Relaxed point defects in DyZnAsO (R-3m)

Each is one defect in a periodic cell, named by the atoms that it adds and removes. Nearby atoms may have rearranged, and its site needn't be the most stable one. Unless it was free, the lattice is the bulk crystal's, which may come from another functional.

Dy in place of one As atom (As13Dy15O14Zn14, charge -1, atomic moments summing to 0.7 μB), relaxed in r2SCAN:
56
Lattice="-9.8554 -3.414 0 -7.8843 6.828 0 -1.9711 -1.138 -10.2772" pbc="T T T"
Zn -13.83 3.894 -9.734
Zn -9.816 4.015 -9.602
Zn -9.863 -3.306 -9.396
Zn -11.806 0.006 -9.398
Zn -15.627 0.081 -9.405
Zn -7.949 0.25 -9.375
Zn -3.948 -0.691 -8.918
As -11.93 -2.264 -8.58
As -7.904 -2.096 -8.604
As -17.599 1.227 -8.558
As -5.806 1.178 -8.611
As -13.688 1.414 -8.635
As -10.004 1.421 -8.545
Dy -11.865 3.632 -7.86
Dy -15.671 2.223 -6.591
Dy -7.949 2.327 -6.605
Dy -9.779 -1.226 -6.532
Dy -13.892 -1.149 -6.478
Dy -5.955 -0.941 -6.514
Dy -9.804 5.853 -6.546
Dy -11.916 1.586 -6.238
O -13.427 3.644 -6.125
O -10.162 3.588 -6.142
O -9.776 -3.403 -6.007
O -7.931 0.091 -6.02
O -6.011 3.395 -6.027
O -3.949 0.068 -5.936
O -11.799 -0.449 -5.822
O -15.689 2.352 -4.384
O -8.025 2.352 -4.402
O -9.756 -1.165 -4.279
O -6.002 -1.059 -4.314
O -9.816 5.739 -4.349
O -11.756 2.092 -4.199
O -4.061 2.247 -4.24
Dy -13.744 3.414 -3.889
Dy -9.914 3.474 -3.869
Dy -9.818 -3.416 -3.774
Dy -7.926 0.052 -3.775
Dy -5.909 3.47 -3.811
Dy -3.944 0.002 -3.745
Dy -11.845 -0.221 -3.564
As -11.879 4.534 -1.943
As -7.87 4.537 -1.858
As -7.907 -2.288 -1.735
As -1.964 1.001 -1.737
As -13.767 1.103 -1.727
As -9.856 1.106 -1.707
As -5.93 1.2 -1.715
Zn -5.96 -1.098 -1.026
Zn -15.716 2.259 -0.958
Zn -11.809 2.33 -0.954
Zn -3.854 2.218 -0.866
Zn -7.917 2.33 -0.882
Zn -9.935 -1.194 -0.826
Zn -9.851 5.605 -0.729

Dy in place of one As atom (As13Dy15O14Zn14, charge -5, atomic moments summing to 0.8 μB), loosely relaxed in r2SCAN:
56
Lattice="-9.8554 -3.414 0 -7.8843 6.828 0 -1.9711 -1.138 -10.2772" pbc="T T T"
Zn -13.823 4.154 -9.563
Zn -9.831 4.117 -9.507
Zn -9.996 -3.275 -9.378
Zn -15.536 0.131 -9.396
Zn -11.762 0.041 -9.303
Zn -8.027 0.368 -9.313
Zn -4.018 -0.551 -9.183
As -8.064 -2.012 -8.653
As -13.648 1.509 -8.659
As -5.835 1.23 -8.609
As -17.509 1.261 -8.59
As -12.03 -2.227 -8.455
As -10.049 1.582 -8.489
Dy -11.874 4.004 -7.751
Dy -9.574 5.712 -6.555
Dy -9.854 -1.214 -6.51
Dy -6.14 -0.909 -6.535
Dy -15.546 2.287 -6.484
Dy -7.87 2.284 -6.497
Dy -13.99 -0.933 -6.443
Dy -12.013 1.682 -6.216
O -3.915 -1.049 -6.083
O -13.552 3.461 -6.072
O -9.701 -3.374 -5.989
O -8.11 0.076 -6.007
O -9.837 3.529 -6.038
O -6.096 3.553 -6.017
O -11.772 -0.412 -5.882
O -6.211 -1.302 -4.327
O -3.834 2.045 -4.277
O -7.999 2.349 -4.284
O -15.743 2.426 -4.284
O -9.714 5.79 -4.35
O -9.802 -1.17 -4.24
O -11.627 2.151 -4.171
Dy -4.101 -0.151 -4.052
Dy -7.877 0.066 -3.783
Dy -13.729 3.28 -3.843
Dy -5.87 3.306 -3.819
Dy -9.852 3.512 -3.835
Dy -9.787 -3.39 -3.738
Dy -11.881 -0.213 -3.644
As -11.873 4.591 -1.966
As -7.802 4.513 -1.849
As -7.941 -2.25 -1.659
As -1.984 0.974 -1.709
As -13.743 1.096 -1.736
As -5.916 1.184 -1.737
As -9.839 1.093 -1.634
Zn -5.938 -1.108 -1.004
Zn -11.779 2.389 -0.955
Zn -3.867 2.209 -0.861
Zn -15.697 2.266 -0.937
Zn -7.896 2.33 -0.812
Zn -10.017 -1.194 -0.748
Zn -9.842 5.5 -0.688

Zn in place of one O atom (As14Dy14O13Zn15, charge +2), loosely relaxed in r2SCAN:
56
Lattice="-9.8554 -3.414 0 -7.8843 6.828 0 -1.9711 -1.138 -10.2772" pbc="T T T"
Zn -9.822 -3.419 -9.397
Zn -15.78 0.003 -9.447
Zn -11.845 -0.039 -9.393
Zn -7.897 0.025 -9.39
Zn -3.946 0.005 -9.409
Zn -13.778 3.408 -9.391
Zn -9.848 3.422 -9.394
As -11.816 -2.312 -8.576
As -7.86 -2.26 -8.598
As -17.744 1.147 -8.576
As -13.801 1.142 -8.604
As -5.903 1.145 -8.596
As -9.879 1.152 -8.59
As -11.807 4.571 -8.472
Dy -13.803 -1.129 -6.592
Dy -9.86 -1.125 -6.587
Dy -5.93 -1.14 -6.574
Dy -15.745 2.274 -6.592
Dy -11.835 2.251 -6.58
Dy -7.872 2.286 -6.585
Dy -9.836 5.697 -6.49
O -7.892 0.004 -6.053
O -9.856 -3.423 -5.968
O -11.841 -0.066 -6.038
O -3.906 -0.014 -5.954
O -13.746 3.421 -6.032
O -9.866 3.435 -5.957
O -5.945 3.447 -6.04
O -13.887 -1.078 -4.363
O -9.824 -1.081 -4.36
O -5.992 -1.132 -4.353
O -11.843 2.161 -4.357
O -7.858 2.228 -4.357
O -15.668 2.315 -4.365
Dy -9.528 -3.227 -3.786
Dy -11.876 -0.064 -3.822
Dy -7.892 0.005 -3.822
Dy -4.268 0.176 -3.783
Dy -9.858 3.051 -3.779
Dy -13.728 3.394 -3.82
Dy -5.94 3.478 -3.825
Zn -9.848 5.704 -3.092
As -13.802 1.129 -1.77
As -1.973 1.08 -1.803
As -11.786 4.567 -1.793
As -7.936 4.573 -1.792
As -7.778 -2.269 -1.733
As -9.896 1.02 -1.742
As -5.993 1.223 -1.733
Zn -9.808 -1.243 -0.891
Zn -5.855 -1.05 -0.901
Zn -15.768 2.275 -0.912
Zn -11.826 2.263 -0.928
Zn -8.003 2.281 -0.891
Zn -3.952 2.278 -0.923
Zn -9.854 5.694 -0.604

Zn in place of one O atom (As14Dy14O13Zn15, charge -2), loosely relaxed in r2SCAN:
56
Lattice="-9.8554 -3.414 0 -7.8843 6.828 0 -1.9711 -1.138 -10.2772" pbc="T T T"
Zn -15.796 0.013 -9.386
Zn -7.896 -0.004 -9.392
Zn -3.954 0.016 -9.413
Zn -13.79 3.383 -9.416
Zn -9.831 3.405 -9.388
Zn -9.853 -3.416 -9.332
Zn -11.835 -0.056 -9.331
As -5.932 1.153 -8.57
As -7.868 -2.274 -8.549
As -13.802 1.121 -8.521
As -9.86 1.128 -8.529
As -17.751 1.156 -8.45
As -11.813 4.569 -8.494
As -11.835 -2.322 -8.429
Dy -5.984 -1.16 -6.532
Dy -13.782 -1.127 -6.513
Dy -9.876 -1.124 -6.511
Dy -11.831 2.248 -6.524
Dy -15.705 2.264 -6.512
Dy -7.852 2.272 -6.51
Dy -9.835 5.646 -6.414
O -9.568 -3.29 -5.996
O -11.847 0.015 -5.989
O -7.9 0.021 -5.981
O -4.282 0.138 -6.009
O -9.848 3.216 -5.988
O -13.748 3.395 -5.987
O -5.936 3.432 -5.972
O -6.071 -1.203 -4.294
O -13.88 -1.003 -4.289
O -9.816 -1.028 -4.284
O -11.867 2.145 -4.288
O -7.837 2.213 -4.278
O -15.609 2.282 -4.283
Dy -9.526 -3.228 -3.819
Dy -11.868 -0.093 -3.767
Dy -4.323 0.195 -3.849
Dy -9.868 3.084 -3.792
Dy -13.695 3.419 -3.769
Dy -5.97 3.493 -3.757
Zn -9.898 5.765 -3.805
Dy -7.9 0.015 -3.747
As -1.955 1.066 -1.774
As -11.747 4.579 -1.761
As -13.789 1.142 -1.693
As -5.962 1.188 -1.683
As -7.903 4.581 -1.717
As -7.815 -2.273 -1.621
As -9.88 1.065 -1.634
Zn -5.818 -1.111 -0.87
Zn -11.828 2.325 -0.869
Zn -3.897 2.266 -0.89
Zn -9.872 -1.217 -0.816
Zn -15.778 2.25 -0.833
Zn -7.936 2.321 -0.839
Zn -9.825 5.695 -0.775

Zn in place of one O atom (As14Dy14O13Zn15, charge -4), loosely relaxed in r2SCAN:
56
Lattice="-9.8554 -3.414 0 -7.8843 6.828 0 -1.9711 -1.138 -10.2772" pbc="T T T"
Zn -3.952 0.005 -9.46
Zn -13.809 3.343 -9.466
Zn -11.824 -0.062 -9.373
Zn -15.814 0.012 -9.395
Zn -7.899 -0.005 -9.4
Zn -9.836 3.418 -9.438
Zn -9.847 -3.409 -9.344
As -7.85 -2.268 -8.561
As -9.86 1.136 -8.565
As -5.926 1.143 -8.572
As -11.841 4.548 -8.576
As -11.842 -2.321 -8.471
As -13.802 1.08 -8.533
As -17.761 1.157 -8.468
Dy -11.847 2.227 -6.557
Dy -13.895 -1.231 -6.495
Dy -9.916 -1.129 -6.523
Dy -5.978 -1.005 -6.526
Dy -7.759 2.244 -6.492
Dy -15.68 2.308 -6.532
Dy -9.891 5.642 -6.371
O -3.969 -0.087 -6.136
O -8.017 -0.012 -6.059
O -9.551 -3.278 -6.025
O -11.859 -0.005 -6.03
O -15.802 0.116 -6.042
O -9.917 3.234 -6.029
O -13.722 3.393 -6.032
O -6.078 -1.281 -4.31
O -13.815 -0.974 -4.292
O -9.783 -1.01 -4.297
O -11.889 2.117 -4.323
O -15.593 2.274 -4.31
O -7.948 2.309 -4.287
Dy -9.492 -3.221 -3.863
Dy -4.379 0.223 -3.909
Dy -11.84 -0.117 -3.816
Dy -7.815 0.078 -3.847
Dy -9.928 3.129 -3.834
Dy -13.698 3.395 -3.821
Dy -5.984 3.366 -3.846
Zn -9.893 5.82 -3.778
As -1.959 1.059 -1.819
As -11.764 4.58 -1.826
As -7.88 4.59 -1.766
As -13.793 1.14 -1.701
As -9.876 1.073 -1.677
As -5.95 1.197 -1.681
As -7.806 -2.255 -1.644
Zn -5.812 -1.111 -0.879
Zn -11.83 2.33 -0.887
Zn -7.94 2.338 -0.876
Zn -3.873 2.272 -0.911
Zn -9.872 -1.215 -0.841
Zn -15.771 2.271 -0.828
Zn -9.832 5.669 -0.831

Zn in place of one O atom (As14Dy14O13Zn15, charge +1, atomic moments summing to 0.7 μB), loosely relaxed in r2SCAN:
56
Lattice="-9.8554 -3.414 0 -7.8843 6.828 0 -1.9711 -1.138 -10.2772" pbc="T T T"
Zn -9.828 -3.418 -9.388
Zn -15.791 -0.003 -9.436
Zn -11.849 -0.039 -9.389
Zn -7.901 0.014 -9.394
Zn -3.952 -0.005 -9.429
Zn -13.806 3.396 -9.399
Zn -9.86 3.423 -9.406
As -11.83 -2.313 -8.566
As -7.867 -2.26 -8.556
As -17.755 1.143 -8.564
As -13.81 1.133 -8.582
As -9.88 1.15 -8.59
As -5.909 1.136 -8.596
As -11.824 4.565 -8.495
Dy -13.81 -1.139 -6.583
Dy -9.859 -1.123 -6.582
Dy -5.952 -1.149 -6.563
Dy -15.728 2.286 -6.584
Dy -11.838 2.253 -6.573
Dy -7.881 2.288 -6.567
Dy -9.842 5.691 -6.463
O -7.888 0.048 -6.051
O -9.865 -3.419 -5.991
O -11.87 -0.04 -6.042
O -3.914 -0.013 -5.954
O -13.735 3.408 -6.031
O -9.872 3.42 -5.953
O -5.949 3.414 -6.036
O -13.885 -1.089 -4.356
O -9.887 -1.02 -4.369
O -15.648 2.236 -4.365
O -5.959 -1.11 -4.345
O -11.862 2.179 -4.346
O -7.865 2.223 -4.335
Dy -9.42 -3.154 -3.857
Dy -11.894 -0.046 -3.822
Dy -7.895 -0.023 -3.827
Dy -4.231 0.151 -3.768
Dy -9.883 3.059 -3.766
Dy -13.769 3.421 -3.821
Dy -5.947 3.45 -3.82
Zn -9.723 5.747 -3.226
As -13.807 1.128 -1.756
As -1.964 1.079 -1.82
As -11.776 4.564 -1.778
As -7.927 4.573 -1.802
As -7.767 -2.258 -1.694
As -9.9 1.026 -1.723
As -5.981 1.197 -1.725
Zn -9.816 -1.246 -0.893
Zn -5.827 -1.074 -0.879
Zn -15.774 2.277 -0.91
Zn -11.84 2.274 -0.911
Zn -7.988 2.285 -0.901
Zn -3.942 2.272 -0.928
Zn -9.857 5.688 -0.664

Zn in place of one O atom (As14Dy14O13Zn15, charge -1, atomic moments summing to 0.6 μB), loosely relaxed in r2SCAN:
56
Lattice="-9.8554 -3.414 0 -7.8843 6.828 0 -1.9711 -1.138 -10.2772" pbc="T T T"
Zn -15.804 0.008 -9.387
Zn -7.902 0.002 -9.37
Zn -3.961 -0.018 -9.437
Zn -13.809 3.378 -9.381
Zn -9.842 3.408 -9.397
Zn -9.844 -3.417 -9.335
Zn -11.841 -0.049 -9.333
As -5.919 1.141 -8.58
As -11.848 -2.325 -8.493
As -7.874 -2.265 -8.509
As -13.809 1.114 -8.503
As -9.87 1.138 -8.524
As -17.759 1.152 -8.478
As -11.817 4.558 -8.498
Dy -13.804 -1.138 -6.522
Dy -9.861 -1.116 -6.539
Dy -5.957 -1.148 -6.542
Dy -15.701 2.266 -6.542
Dy -11.825 2.258 -6.528
Dy -7.879 2.288 -6.512
Dy -9.823 5.683 -6.374
O -9.658 -3.339 -6.004
O -11.855 -0.011 -5.995
O -7.892 0.038 -5.994
O -4.146 0.069 -5.985
O -9.859 3.341 -5.954
O -13.732 3.403 -5.987
O -5.954 3.42 -5.98
O -6.043 -1.181 -4.306
O -13.881 -1.032 -4.301
O -9.829 -1.016 -4.319
O -11.848 2.164 -4.296
O -7.867 2.224 -4.28
O -15.605 2.265 -4.316
Dy -9.434 -3.186 -3.835
Dy -11.873 -0.075 -3.779
Dy -7.9 0.022 -3.762
Dy -4.31 0.159 -3.805
Dy -13.705 3.416 -3.767
Dy -5.961 3.473 -3.763
Dy -9.889 3.131 -3.741
Zn -9.799 5.839 -3.634
As -1.964 1.042 -1.837
As -13.797 1.128 -1.705
As -9.891 1.053 -1.651
As -5.978 1.183 -1.674
As -11.785 4.548 -1.706
As -7.922 4.577 -1.746
As -7.786 -2.267 -1.63
Zn -9.858 -1.244 -0.869
Zn -15.785 2.253 -0.859
Zn -3.909 2.254 -0.915
Zn -5.822 -1.097 -0.828
Zn -11.842 2.289 -0.833
Zn -7.956 2.314 -0.841
Zn -9.851 5.675 -0.758

Zn in place of one O atom (As14Dy14O13Zn15, charge -3, atomic moments summing to 0.7 μB), loosely relaxed in r2SCAN:
56
Lattice="-9.8554 -3.414 0 -7.8843 6.828 0 -1.9711 -1.138 -10.2772" pbc="T T T"
Zn -15.762 0.003 -9.394
Zn -7.893 -0.003 -9.398
Zn -3.953 0.02 -9.398
Zn -13.798 3.382 -9.441
Zn -9.829 3.411 -9.388
Zn -9.857 -3.414 -9.325
Zn -11.837 -0.043 -9.329
As -5.935 1.151 -8.568
As -7.869 -2.272 -8.548
As -17.716 1.139 -8.47
As -13.795 1.128 -8.503
As -9.858 1.125 -8.531
As -11.827 4.565 -8.501
As -11.836 -2.296 -8.419
Dy -9.806 5.62 -6.631
Dy -5.996 -1.159 -6.498
Dy -13.775 -1.109 -6.48
Dy -9.884 -1.123 -6.482
Dy -15.709 2.267 -6.485
Dy -11.825 2.266 -6.49
Dy -7.835 2.261 -6.485
O -9.511 -3.259 -6
O -11.831 0.031 -5.974
O -7.91 0.01 -5.977
O -4.41 0.222 -5.995
O -9.826 3.116 -6.007
O -13.77 3.388 -5.976
O -5.918 3.426 -5.97
O -6.099 -1.206 -4.261
O -13.87 -0.972 -4.257
O -9.817 -1.02 -4.257
O -11.875 2.154 -4.262
O -7.811 2.191 -4.256
O -15.61 2.274 -4.256
Zn -9.915 5.739 -4.057
Dy -9.582 -3.267 -3.8
Dy -11.855 -0.087 -3.755
Dy -4.299 0.188 -3.83
Dy -9.852 3.126 -3.793
Dy -13.695 3.427 -3.758
Dy -5.967 3.489 -3.755
Dy -7.914 0.007 -3.733
As -11.751 4.578 -1.76
As -13.782 1.14 -1.686
As -1.955 1.076 -1.739
As -5.952 1.166 -1.69
As -7.886 4.566 -1.69
As -7.85 -2.271 -1.618
As -9.878 1.086 -1.635
Zn -5.836 -1.136 -0.873
Zn -11.827 2.331 -0.875
Zn -3.904 2.258 -0.878
Zn -9.893 -1.19 -0.803
Zn -15.76 2.256 -0.827
Zn -7.911 2.303 -0.83
Zn -9.822 5.693 -0.838

Zn in place of one As atom (As13Dy14O14Zn15, charge +1), loosely relaxed in r2SCAN:
56
Lattice="-9.8554 -3.414 0 -7.8843 6.828 0 -1.9711 -1.138 -10.2772" pbc="T T T"
Zn -13.836 3.438 -9.576
Zn -3.953 -0.047 -9.54
Zn -9.88 3.41 -9.549
Zn -9.807 -3.424 -9.392
Zn -15.731 0.02 -9.418
Zn -11.864 -0.045 -9.432
Zn -7.907 0.094 -9.406
As -11.865 -2.361 -8.574
As -7.823 -2.2 -8.57
As -17.798 1.096 -8.567
As -5.845 1.108 -8.564
As -13.755 1.23 -8.563
As -9.943 1.191 -8.569
Zn -11.843 4.532 -8.437
Dy -13.782 -1.124 -6.507
Dy -9.854 -1.144 -6.499
Dy -5.879 -1.144 -6.461
Dy -15.789 2.281 -6.501
Dy -11.833 2.315 -6.457
Dy -7.884 2.261 -6.501
Dy -9.891 5.664 -6.454
O -9.847 -3.405 -5.98
O -11.815 -0.021 -5.982
O -7.892 -0.002 -5.98
O -5.921 3.422 -5.999
O -3.933 0.052 -5.944
O -13.844 3.396 -5.944
O -9.817 3.38 -5.942
O -13.812 -1.094 -4.298
O -9.844 -1.131 -4.303
O -5.91 -1.13 -4.277
O -15.778 2.271 -4.296
O -11.834 2.28 -4.271
O -7.862 2.258 -4.294
O -9.86 5.69 -4.286
Dy -9.855 -3.416 -3.758
Dy -11.823 -0.006 -3.762
Dy -7.886 0.001 -3.757
Dy -5.914 3.414 -3.775
Dy -3.938 0.021 -3.735
Dy -13.818 3.41 -3.745
Dy -9.845 3.406 -3.735
As -1.968 1.109 -1.791
As -11.794 4.581 -1.773
As -7.908 4.572 -1.776
As -7.877 -2.284 -1.722
As -13.781 1.139 -1.72
As -9.859 1.117 -1.744
As -5.917 1.164 -1.726
Zn -9.859 -1.147 -0.91
Zn -5.919 -1.111 -0.928
Zn -15.765 2.265 -0.907
Zn -11.809 2.3 -0.925
Zn -7.9 2.287 -0.921
Zn -3.921 2.279 -0.909
Zn -9.844 5.707 -0.692

Zn in place of one As atom (As13Dy14O14Zn15, charge +3), relaxed in r2SCAN:
56
Lattice="-9.8554 -3.414 0 -7.8843 6.828 0 -1.9711 -1.138 -10.2772" pbc="T T T"
Zn -11.838 -0.039 -9.453
Zn -14.02 3.318 -9.478
Zn -9.707 3.32 -9.467
Zn -9.82 -3.414 -9.405
Zn -15.73 0.014 -9.426
Zn -7.908 0.084 -9.439
Zn -3.958 0.124 -9.447
Zn -11.844 4.515 -8.897
As -11.831 -2.329 -8.531
As -7.871 -2.178 -8.529
As -17.747 1.129 -8.526
As -9.93 1.143 -8.529
As -5.905 1.133 -8.526
As -13.743 1.155 -8.529
Dy -13.796 -1.157 -6.504
Dy -9.862 -1.14 -6.467
Dy -5.975 -1.092 -6.454
Dy -11.831 2.217 -6.463
Dy -15.756 2.279 -6.502
Dy -7.899 2.291 -6.493
Dy -9.8 5.72 -6.434
O -9.835 -3.415 -5.955
O -3.94 -0.075 -5.994
O -11.83 -0.008 -5.962
O -5.905 3.416 -5.98
O -13.739 3.46 -6.008
O -9.927 3.454 -5.995
O -7.899 0.018 -5.948
O -13.795 -1.167 -4.299
O -9.867 -1.148 -4.27
O -5.927 -1.121 -4.263
O -15.737 2.288 -4.3
O -11.834 2.265 -4.269
O -7.909 2.326 -4.295
O -9.83 5.712 -4.24
Dy -3.967 0.001 -3.761
Dy -13.802 3.416 -3.774
Dy -9.868 3.401 -3.761
Dy -5.898 3.405 -3.778
Dy -9.806 -3.395 -3.734
Dy -11.835 -0.006 -3.744
Dy -7.901 0.02 -3.727
As -7.859 -2.272 -1.718
As -13.787 1.145 -1.724
As -9.861 1.116 -1.746
As -5.922 1.164 -1.74
As -1.98 1.17 -1.666
As -11.849 4.54 -1.67
As -7.845 4.534 -1.671
Zn -9.84 5.7 -1.233
Zn -9.809 -1.137 -0.888
Zn -5.94 -1.071 -0.889
Zn -11.801 2.237 -0.895
Zn -7.915 2.237 -0.888
Zn -15.719 2.31 -0.88
Zn -3.982 2.309 -0.88

Zn in place of one As atom (As13Dy14O14Zn15, charge -1), loosely relaxed in r2SCAN:
56
Lattice="-9.8554 -3.414 0 -7.8843 6.828 0 -1.9711 -1.138 -10.2772" pbc="T T T"
Zn -3.83 -0.131 -9.563
Zn -9.866 -3.441 -9.394
Zn -15.663 -0.068 -9.4
Zn -11.802 0.031 -9.406
Zn -7.911 0.079 -9.39
Zn -9.879 3.682 -9.397
Zn -13.767 3.599 -9.322
As -11.849 -2.283 -8.594
As -7.966 -2.22 -8.563
As -5.794 1.005 -8.609
As -17.629 1.093 -8.559
As -13.77 1.207 -8.577
As -9.901 1.305 -8.603
Zn -11.842 4.551 -8.414
Dy -5.904 -1.208 -6.526
Dy -13.792 -1.142 -6.525
Dy -9.867 -1.148 -6.535
Dy -15.788 2.264 -6.518
Dy -11.844 2.341 -6.517
Dy -7.88 2.25 -6.514
Dy -9.888 5.637 -6.548
O -9.851 -3.414 -5.996
O -11.828 -0.037 -5.999
O -7.917 -0.007 -6.004
O -3.946 0.029 -5.981
O -5.914 3.384 -5.996
O -13.872 3.364 -5.938
O -9.784 3.359 -5.945
O -5.94 -1.151 -4.317
O -13.812 -1.117 -4.31
O -9.855 -1.133 -4.321
O -15.798 2.239 -4.302
O -7.857 2.232 -4.301
O -11.835 2.27 -4.313
O -9.877 5.662 -4.337
Dy -9.874 -3.448 -3.779
Dy -11.832 -0.014 -3.784
Dy -7.89 -0.023 -3.778
Dy -3.945 -0.03 -3.776
Dy -5.926 3.392 -3.763
Dy -13.816 3.395 -3.739
Dy -9.86 3.411 -3.744
As -1.966 1.079 -1.826
As -11.837 4.554 -1.811
As -7.915 4.577 -1.779
As -7.892 -2.306 -1.739
As -13.784 1.113 -1.733
As -9.869 1.134 -1.747
As -5.932 1.116 -1.732
Zn -5.903 -1.169 -0.884
Zn -9.867 -1.137 -0.943
Zn -15.77 2.234 -0.893
Zn -3.917 2.237 -0.942
Zn -11.831 2.333 -0.883
Zn -7.889 2.326 -0.912
Zn -9.901 5.657 -0.683

Zn in place of one As atom (As13Dy14O14Zn15, charge -3), loosely relaxed in r2SCAN:
56
Lattice="-9.8554 -3.414 0 -7.8843 6.828 0 -1.9711 -1.138 -10.2772" pbc="T T T"
Zn -9.919 -3.404 -9.392
Zn -7.865 -0.065 -9.391
Zn -15.78 0.011 -9.402
Zn -11.8 0.057 -9.397
Zn -3.953 -0.136 -9.262
Zn -13.674 3.484 -9.303
Zn -9.987 3.479 -9.287
As -7.912 -2.326 -8.573
As -11.855 -2.208 -8.585
As -13.805 1.13 -8.57
As -9.796 1.14 -8.577
As -17.735 1.154 -8.575
As -5.934 1.164 -8.576
Zn -11.831 4.553 -8.395
Dy -5.83 -1.178 -6.618
Dy -9.85 -1.138 -6.573
Dy -11.819 2.367 -6.612
Dy -9.945 5.65 -6.632
Dy -13.79 -1.112 -6.531
Dy -15.787 2.276 -6.534
Dy -7.868 2.255 -6.541
O -9.823 -3.398 -6
O -11.82 -0.06 -6
O -7.902 -0.003 -6.015
O -3.947 0.099 -5.956
O -13.869 3.354 -5.963
O -9.758 3.356 -5.959
O -5.924 3.416 -5.99
O -5.915 -1.152 -4.354
O -11.825 2.285 -4.355
O -9.883 5.679 -4.377
O -13.814 -1.073 -4.305
O -9.838 -1.124 -4.333
O -7.84 2.222 -4.311
O -15.79 2.258 -4.306
Dy -9.888 -3.438 -3.796
Dy -11.819 -0.005 -3.795
Dy -7.868 -0.031 -3.809
Dy -3.923 -0.007 -3.77
Dy -13.788 3.407 -3.776
Dy -9.851 3.419 -3.777
Dy -5.933 3.417 -3.759
As -7.898 -2.29 -1.752
As -9.849 1.133 -1.75
As -1.968 1.093 -1.813
As -11.806 4.554 -1.816
As -7.914 4.556 -1.816
As -13.794 1.126 -1.739
As -5.906 1.107 -1.736
Zn -9.909 -1.153 -0.893
Zn -5.885 -1.197 -0.885
Zn -15.818 2.243 -0.889
Zn -3.889 2.244 -0.892
Zn -11.827 2.322 -0.893
Zn -7.859 2.321 -0.897
Zn -9.859 5.681 -0.6

Zn in place of one As atom (As13Dy14O14Zn15, charge -2, atomic moments summing to 0.6 μB), loosely relaxed in r2SCAN:
56
Lattice="-9.8554 -3.414 0 -7.8843 6.828 0 -1.9711 -1.138 -10.2772" pbc="T T T"
Zn -9.897 -3.424 -9.395
Zn -3.91 -0.135 -9.426
Zn -15.719 -0.026 -9.398
Zn -11.805 0.039 -9.404
Zn -7.889 0 -9.394
Zn -13.72 3.551 -9.314
Zn -9.93 3.566 -9.34
As -11.863 -2.252 -8.59
As -7.941 -2.277 -8.569
As -17.683 1.124 -8.566
As -5.873 1.094 -8.587
As -13.785 1.178 -8.577
As -9.849 1.203 -8.585
Zn -11.83 4.557 -8.4
Dy -5.861 -1.193 -6.572
Dy -9.859 -1.142 -6.554
Dy -11.828 2.362 -6.57
Dy -9.918 5.644 -6.587
Dy -13.795 -1.123 -6.53
Dy -7.873 2.249 -6.531
Dy -15.79 2.274 -6.527
O -9.842 -3.405 -5.994
O -11.825 -0.046 -6.002
O -7.908 -0.008 -6.008
O -3.942 0.069 -5.966
O -13.872 3.363 -5.952
O -9.771 3.356 -5.952
O -5.921 3.403 -5.992
O -9.881 5.671 -4.355
O -13.812 -1.096 -4.308
O -9.847 -1.131 -4.327
O -5.926 -1.149 -4.337
O -7.847 2.228 -4.308
O -15.797 2.252 -4.305
O -11.83 2.277 -4.338
Dy -9.883 -3.443 -3.781
Dy -11.824 -0.01 -3.791
Dy -7.879 -0.025 -3.792
Dy -3.935 -0.017 -3.769
Dy -13.801 3.401 -3.76
Dy -9.854 3.415 -3.759
Dy -5.929 3.407 -3.76
As -9.854 1.131 -1.751
As -1.97 1.086 -1.806
As -11.82 4.557 -1.813
As -7.908 4.564 -1.792
As -7.894 -2.299 -1.748
As -13.785 1.121 -1.74
As -5.917 1.111 -1.738
Zn -5.895 -1.184 -0.889
Zn -9.889 -1.149 -0.916
Zn -15.785 2.237 -0.89
Zn -3.905 2.244 -0.918
Zn -11.826 2.329 -0.892
Zn -7.869 2.32 -0.903
Zn -9.873 5.663 -0.634

Zn in place of one Dy atom (As14Dy13O14Zn15, charge -1), loosely relaxed in r2SCAN:
56
Lattice="-9.8554 -3.414 0 -7.8843 6.828 0 -1.9711 -1.138 -10.2772" pbc="T T T"
Zn -7.888 -0.011 -9.465
Zn -9.832 -3.411 -9.403
Zn -3.955 0.01 -9.41
Zn -13.708 3.443 -9.378
Zn -9.874 3.403 -9.4
Zn -11.853 -0.083 -9.338
Zn -15.855 0.049 -9.331
As -7.844 -2.271 -8.627
As -9.865 1.115 -8.621
As -13.808 1.152 -8.584
As -5.936 1.158 -8.605
As -11.818 -2.386 -8.421
As -17.842 1.198 -8.418
As -11.754 4.61 -8.445
Zn -9.824 5.756 -6.659
Dy -13.821 -1.114 -6.515
Dy -9.826 -1.097 -6.522
Dy -5.946 -1.133 -6.521
Dy -11.832 2.24 -6.522
Dy -7.877 2.244 -6.516
Dy -15.736 2.295 -6.524
O -9.515 -3.202 -5.966
O -11.824 0.014 -5.983
O -7.878 0.003 -5.977
O -4.273 0.181 -5.959
O -9.859 3.018 -5.961
O -13.803 3.398 -5.981
O -5.897 3.405 -5.979
O -9.836 5.692 -4.62
O -5.956 -1.192 -4.284
O -13.76 -1.086 -4.281
O -9.876 -1.077 -4.285
O -15.754 2.236 -4.284
O -11.881 2.27 -4.276
O -7.84 2.273 -4.279
Dy -9.84 -3.404 -3.858
Dy -3.959 -0.002 -3.854
Dy -9.857 3.409 -3.861
Dy -11.825 0.015 -3.758
Dy -13.809 3.394 -3.761
Dy -5.899 3.408 -3.762
Dy -7.884 0.002 -3.747
As -5.899 1.122 -1.798
As -1.972 1.113 -1.761
As -11.777 4.557 -1.782
As -7.9 4.555 -1.756
As -7.89 -2.286 -1.728
As -9.868 1.108 -1.703
As -13.826 1.156 -1.679
Zn -9.865 -1.174 -0.866
Zn -5.873 -1.149 -0.933
Zn -11.83 2.297 -0.89
Zn -7.879 2.263 -0.926
Zn -3.941 2.28 -0.902
Zn -15.814 2.285 -0.843
Zn -9.837 5.7 -0.85
